Relaxed structures: P6/mmm YB2(11-20) on P63mc CdSe(10-10)

7 cells of YB2(11-20) on 5 of CdSe(10-10), with [1-101] along [0001]; the film is strained by +3.7% and −4.6% in the plane and +0.2% along its normal. The learned potential PET-MAD placed the film on the substrate, for up to three pairs of terminations. DFT then relaxed up to 6 Å on each side of the interface, with the rest of the substrate held and the rest of the film rigid, and the same atoms of each slab alone.

The interface (98 B, 60 Cd, 60 Se and 49 Y atoms), relaxed in r2SCAN+rVV10:
267
Lattice="0 7.0487 0 -21.6423 0 0 0 0 46.08" pbc="T T F"
Se -19.479 4.154 6.87
Se -15.15 4.154 6.87
Se -10.822 4.154 6.87
Se -6.494 4.154 6.87
Se -2.165 4.154 6.87
Cd -19.475 6.536 7.707
Cd -15.146 6.536 7.707
Cd -10.818 6.536 7.707
Cd -6.49 6.536 7.707
Cd -2.161 6.536 7.707
Cd -17.314 3.524 8.218
Cd -12.985 3.524 8.218
Cd -8.657 3.524 8.218
Cd -4.328 3.524 8.218
Cd 0 3.524 8.218
Se -17.313 0.805 8.337
Se -12.984 0.805 8.337
Se -8.656 0.805 8.337
Se -4.327 0.805 8.337
Se 0.001 0.805 8.337
Se -17.314 4.354 10.772
Se -12.986 4.354 10.772
Se -8.658 4.354 10.772
Se -4.329 4.354 10.772
Se -0.001 4.354 10.772
Cd -17.313 7.003 10.857
Cd -12.984 7.003 10.857
Cd -8.656 7.003 10.857
Cd -4.328 7.003 10.857
Cd 0.001 7.003 10.857
Se -19.478 0.87 12.049
Se -15.15 0.87 12.049
Se -10.821 0.87 12.049
Se -6.493 0.87 12.049
Se -2.164 0.87 12.049
Cd -19.478 3.523 12.049
Cd -15.15 3.523 12.049
Cd -10.821 3.523 12.049
Cd -6.493 3.523 12.049
Cd -2.164 3.523 12.049
Se -19.478 4.394 14.549
Se -15.15 4.394 14.549
Se -10.821 4.394 14.549
Se -6.493 4.394 14.549
Se -2.164 4.394 14.549
Cd -19.478 7.047 14.549
Cd -15.15 7.047 14.549
Cd -10.821 7.047 14.549
Cd -6.493 7.047 14.549
Cd -2.164 7.047 14.549
Se -17.314 0.87 15.798
Se -12.985 0.87 15.798
Se -8.657 0.87 15.798
Se -4.329 0.87 15.798
Se 0 0.87 15.798
Cd -17.314 3.523 15.798
Cd -12.985 3.523 15.798
Cd -8.657 3.523 15.798
Cd -4.329 3.523 15.798
Cd 0 3.523 15.798
Se -17.314 4.394 18.297
Se -12.985 4.394 18.297
Se -8.657 4.394 18.297
Se -4.329 4.394 18.297
Se 0 4.394 18.297
Cd -17.314 7.047 18.297
Cd -12.985 7.047 18.297
Cd -8.657 7.047 18.297
Cd -4.329 7.047 18.297
Cd 0 7.047 18.297
Se -19.478 0.87 19.547
Se -15.15 0.87 19.547
Se -10.821 0.87 19.547
Se -6.493 0.87 19.547
Se -2.164 0.87 19.547
Cd -19.478 3.523 19.547
Cd -15.15 3.523 19.547
Cd -10.821 3.523 19.547
Cd -6.493 3.523 19.547
Cd -2.164 3.523 19.547
Se -19.478 4.394 22.046
Se -15.15 4.394 22.046
Se -10.821 4.394 22.046
Se -6.493 4.394 22.046
Se -2.164 4.394 22.046
Cd -19.478 7.047 22.046
Cd -15.15 7.047 22.046
Cd -10.821 7.047 22.046
Cd -6.493 7.047 22.046
Cd -2.164 7.047 22.046
Se -8.665 1.078 23.077
Cd -12.994 3.327 23.209
Cd -4.352 3.418 23.223
Cd -17.314 3.552 23.23
Se -17.378 0.934 23.32
Cd -0.006 3.372 23.279
Se -4.351 0.77 23.366
Cd -8.674 3.711 23.376
Se -12.981 0.746 23.466
Se -0.081 0.699 23.535
Cd -9.762 0.184 25.236
Cd -5.491 6.453 25.316
Se -7.483 4.662 25.547
Se -16.762 4.805 25.497
Se -12.671 4.5 25.586
Se -3.674 4.273 25.652
Cd -17.861 0.173 25.784
Se -21.255 4.102 25.861
Cd -0.592 6.515 26.045
Se -7.08 1.176 26.653
Cd -1.885 2.781 26.924
Cd -12.243 6.761 26.852
Cd -14.701 3.75 26.961
Cd -18.581 4.121 27.13
Se -3.182 0.339 27.211
Se -20.259 0.926 27.218
Se -15.712 1.251 27.219
Cd -5.645 3.43 27.185
Cd -9.37 5.519 27.233
Se -10.976 2.14 27.303
Y -21.097 3.262 28.826
Y -11.941 4.239 28.8
Y -5.691 0.177 28.88
Y -18.033 1.195 28.939
Y -8.693 2.227 28.851
Y -2.537 5.193 28.854
Y -14.963 6.213 28.916
B -20.685 0.346 29.237
B -2.987 0.981 29.219
B -11.381 1.432 29.229
B -15.408 1.962 29.271
B -2.04 2.495 29.281
B -14.505 3.491 29.295
B -18.496 3.965 29.345
B 0 5.93 29.34
B -12.371 6.961 29.254
B -6.078 3.015 29.447
B -5.215 4.415 29.384
B -9.2 4.967 29.396
B -17.581 5.442 29.393
B -8.313 6.407 29.455
B -3.593 0.004 30.632
B -4.586 5.43 30.645
B -7.7 0.373 30.715
B -15.979 1.006 30.688
B -20.083 1.345 30.657
B -6.702 1.984 30.705
B -10.812 2.379 30.658
B -19.087 3 30.708
B -1.528 3.381 30.71
B -9.811 3.994 30.705
B -13.934 4.37 30.714
B -0.512 5.049 30.737
B -12.898 6.056 30.692
B -17.002 6.397 30.725
Y -1.013 0.688 30.781
Y -13.394 1.693 30.776
Y -4.069 2.68 30.794
Y -16.496 3.699 30.812
Y -7.206 4.709 30.84
Y -19.601 5.715 30.805
Y -10.345 6.737 30.778
Y -5.647 0.171 32.371
B -20.602 0.524 32.414
B -3.09 0.825 32.403
Y -18.039 1.181 32.383
B -11.325 1.536 32.407
B -15.466 1.831 32.403
Y -8.769 2.196 32.371
B -2.033 2.552 32.416
B -6.181 2.838 32.425
Y -21.127 3.191 32.372
B -14.409 3.56 32.415
B -18.58 3.828 32.429
Y -11.857 4.202 32.357
B -5.128 4.546 32.448
B -9.306 4.845 32.432
Y -2.568 5.21 32.365
B -17.498 5.58 32.438
B -0.021 5.854 32.44
Y -14.942 6.219 32.377
B -8.229 6.588 32.422
B -12.391 6.866 32.415
B -3.595 0.021 34.051
B -7.737 0.328 34.052
Y -1.029 0.678 34.052
B -15.962 1.028 34.051
B -20.104 1.335 34.052
Y -13.396 1.685 34.052
B -6.686 2.035 34.051
B -10.829 2.342 34.052
Y -4.12 2.692 34.052
B -19.053 3.042 34.051
B -1.554 3.349 34.052
Y -16.487 3.699 34.052
B -9.778 4.049 34.051
B -13.921 4.356 34.052
Y -7.212 4.705 34.052
B -0.503 5.056 34.051
B -4.645 5.362 34.052
Y -19.579 5.712 34.052
B -12.87 6.063 34.051
B -17.012 6.369 34.052
Y -10.304 6.719 34.052
Y -5.665 0.175 35.742
B -20.598 0.527 35.664
B -3.1 0.83 35.665
Y -18.032 1.182 35.742
B -11.323 1.534 35.664
B -15.467 1.837 35.665
Y -8.757 2.189 35.742
B -2.047 2.541 35.664
B -6.192 2.844 35.665
Y -21.124 3.196 35.742
B -14.414 3.547 35.664
B -18.559 3.851 35.665
Y -11.848 4.203 35.742
B -5.139 4.554 35.664
B -9.284 4.858 35.665
Y -2.573 5.21 35.742
B -17.506 5.561 35.664
B -0.008 5.865 35.665
Y -14.94 6.217 35.742
B -8.231 6.568 35.664
B -12.375 6.872 35.665
Y -1.027 0.677 37.304
Y -13.394 1.684 37.304
Y -4.119 2.691 37.304
Y -16.486 3.698 37.304
Y -7.21 4.705 37.304
Y -19.577 5.712 37.304
Y -10.302 6.719 37.304
B -7.715 0.363 37.435
B -15.983 0.991 37.438
B -20.082 1.37 37.435
B -6.708 1.998 37.438
B -10.807 2.377 37.435
B -19.075 3.005 37.438
B -1.532 3.384 37.435
B -9.799 4.011 37.438
B -13.899 4.391 37.435
B -0.524 5.018 37.438
B -4.624 5.398 37.435
B -12.891 6.025 37.438
B -16.991 6.405 37.435
B -3.616 7.032 37.438
B -20.67 0.388 38.794
B -3.028 0.965 38.793
B -11.395 1.395 38.794
B -15.395 1.972 38.793
B -2.12 2.402 38.794
B -6.12 2.979 38.793
B -14.487 3.409 38.794
B -18.487 3.986 38.793
B -5.212 4.416 38.794
B -9.211 4.993 38.793
B -17.579 5.423 38.794
B -21.578 6 38.793
B -8.303 6.43 38.794
B -12.303 7.007 38.793
Y -5.666 0.174 39.215
Y -18.033 1.181 39.215
Y -8.757 2.188 39.215
Y -21.125 3.195 39.215
Y -11.849 4.202 39.215
Y -2.574 5.209 39.215
Y -14.941 6.216 39.215

The strained slab of P6/mmm YB2(11-20) alone (98 B and 49 Y atoms), relaxed in r2SCAN+rVV10:
147
Lattice="0 7.0487 0 -21.6423 0 0 0 0 24" pbc="T T F"
Y -5.676 0.16 6.836
Y -18.043 1.167 6.835
Y -8.767 2.174 6.836
Y -21.134 3.181 6.835
Y -11.859 4.188 6.836
Y -2.584 5.195 6.835
Y -14.95 6.201 6.835
B -20.688 0.367 7.27
B -3.029 0.959 7.271
B -11.413 1.374 7.27
B -15.396 1.967 7.271
B -2.138 2.381 7.27
B -6.121 2.974 7.271
B -14.505 3.389 7.27
B -18.488 3.981 7.271
B -5.229 4.395 7.27
B -9.213 4.987 7.271
B -17.596 5.402 7.27
B -21.579 5.994 7.271
B -8.321 6.409 7.27
B -12.304 7.001 7.271
B -7.72 0.353 8.605
B -15.997 0.974 8.605
B -20.087 1.36 8.604
B -6.722 1.981 8.605
B -10.812 2.367 8.605
B -19.089 2.988 8.604
B -1.537 3.374 8.604
B -9.814 3.995 8.605
B -13.904 4.381 8.605
B -0.539 5.002 8.605
B -4.628 5.388 8.605
B -12.906 6.009 8.605
B -16.995 6.395 8.605
B -3.63 7.016 8.605
Y -1.037 0.663 8.754
Y -13.405 1.671 8.754
Y -4.129 2.678 8.754
Y -16.496 3.685 8.754
Y -7.221 4.691 8.754
Y -19.588 5.698 8.754
Y -10.313 6.705 8.754
Y -5.675 0.16 10.3
Y -18.042 1.167 10.299
Y -8.767 2.174 10.299
Y -21.134 3.181 10.299
Y -11.859 4.188 10.3
Y -2.583 5.195 10.299
Y -14.951 6.202 10.299
B -20.608 0.514 10.388
B -3.109 0.813 10.388
B -11.333 1.522 10.388
B -15.476 1.82 10.388
B -2.058 2.528 10.388
B -6.201 2.827 10.388
B -14.425 3.535 10.388
B -18.568 3.834 10.388
B -5.149 4.543 10.388
B -9.293 4.841 10.388
B -17.517 5.549 10.388
B -0.017 5.848 10.388
B -8.241 6.556 10.388
B -12.384 6.855 10.388
B -3.604 0.007 12
B -7.747 0.313 12
Y -1.038 0.663 12
B -15.971 1.014 12
B -20.113 1.32 12
Y -13.405 1.67 12
B -6.696 2.021 12
B -10.838 2.327 12
Y -4.13 2.677 12
B -19.063 3.028 12
B -1.563 3.334 12
Y -16.497 3.684 12
B -9.787 4.035 12
B -13.93 4.341 12
Y -7.222 4.691 12
B -0.512 5.042 12
B -4.655 5.348 12
Y -19.589 5.698 12
B -12.879 6.049 12
B -17.022 6.355 12
Y -10.313 6.705 12
B -20.607 0.512 13.612
B -3.11 0.816 13.613
B -11.332 1.519 13.612
B -15.476 1.823 13.613
B -2.057 2.526 13.612
B -6.201 2.83 13.613
B -14.424 3.533 13.612
B -18.568 3.837 13.613
B -5.149 4.54 13.612
B -9.293 4.843 13.613
B -17.515 5.547 13.612
B -0.018 5.85 13.613
B -8.24 6.554 13.612
B -12.385 6.857 13.613
Y -5.674 0.16 13.69
Y -18.041 1.167 13.69
Y -8.766 2.174 13.69
Y -21.133 3.181 13.69
Y -11.858 4.188 13.69
Y -2.583 5.195 13.69
Y -14.95 6.202 13.69
Y -1.036 0.663 15.252
Y -13.403 1.67 15.252
Y -4.128 2.677 15.252
Y -16.495 3.684 15.252
Y -7.22 4.691 15.252
Y -19.587 5.697 15.252
Y -10.312 6.704 15.252
B -7.725 0.349 15.383
B -15.992 0.976 15.386
B -20.092 1.356 15.383
B -6.717 1.983 15.386
B -10.817 2.363 15.383
B -19.084 2.99 15.386
B -1.541 3.37 15.383
B -9.809 3.997 15.386
B -13.908 4.377 15.383
B -0.534 5.004 15.386
B -4.633 5.384 15.383
B -12.901 6.011 15.386
B -17 6.391 15.383
B -3.625 7.018 15.386
B -20.68 0.374 16.742
B -3.037 0.951 16.741
B -11.405 1.381 16.742
B -15.404 1.958 16.741
B -2.129 2.388 16.742
B -6.129 2.965 16.741
B -14.496 3.395 16.742
B -18.496 3.972 16.741
B -5.221 4.402 16.742
B -9.221 4.979 16.741
B -17.588 5.409 16.742
B -21.588 5.986 16.741
B -8.313 6.416 16.742
B -12.313 6.993 16.741
Y -5.675 0.16 17.164
Y -18.042 1.167 17.164
Y -8.767 2.174 17.164
Y -21.134 3.181 17.164
Y -11.859 4.188 17.164
Y -2.583 5.195 17.164
Y -14.95 6.202 17.164
